Relaxed structures: I4/mmm In(101) on Pm-3m ThRh3(111)

3 cells of In(101) on 1 of ThRh3(111), with [13-1] along [10-1]; the film is strained by +1.1% and +0.5% in the plane and −1.2% along its normal. The learned potential PET-MAD placed the film on the substrate, for up to three pairs of terminations. DFT then relaxed up to 6 Å on each side of the interface, with the rest of the substrate held and the rest of the film rigid, and the same atoms of each slab alone.

The interface (In15Rh15Th5), relaxed in r2SCAN+rVV10:
35
Lattice="5.791 0 0 -2.8955 5.0152 0 0 0 36" pbc="T T F"
Th -0.001 3.34 6.576
Rh 1.489 0.862 6.746
Rh 4.31 0.85 6.747
Rh 2.897 3.297 6.748
Th 0.001 0 8.993
Rh -1.429 2.52 9.005
Rh 1.427 2.519 9.009
Rh -0.001 4.989 9.013
Rh 0 1.672 11.345
Th 2.895 1.672 11.345
Rh -1.448 4.179 11.345
Rh 1.448 4.179 11.345
Rh 1.438 0.835 13.705
Rh 4.371 0.825 13.713
Th 0.002 3.35 13.685
Rh 2.896 3.364 13.706
Rh 2.918 0.049 16.026
Rh 1.518 2.479 16.005
Rh 4.326 2.484 16.017
Th -2.868 5.012 16.131
In 0.031 3.326 18.098
In 2.898 1.703 18.19
In 5.33 0.05 19.538
In 0.547 3.033 21.115
In 3.431 1.911 21.276
In -1.704 4.959 21.939
In 0.225 1.611 24.304
In 3.12 3.282 24.304
In 0.225 4.954 24.304
In 2.168 1.584 26.896
In -0.727 3.256 26.896
In 2.168 4.928 26.896
In 4.11 1.577 29.583
In 1.215 3.248 29.583
In -1.681 4.92 29.583

The strained slab of I4/mmm In(101) alone (In15), relaxed in r2SCAN+rVV10:
15
Lattice="5.791 0 0 -2.8955 5.0152 0 0 0 24" pbc="T T F"
In 5.085 0.017 6.582
In 2.189 1.689 6.582
In -0.707 3.36 6.582
In 4.074 1.596 9.341
In 1.178 3.267 9.341
In -1.717 4.939 9.341
In 3.143 0.01 11.988
In 0.248 1.682 11.988
In 3.143 3.354 11.988
In 2.191 1.656 14.581
In -0.705 3.328 14.581
In 2.191 4.999 14.581
In 4.133 1.648 17.267
In 1.237 3.32 17.267
In -1.658 4.992 17.267
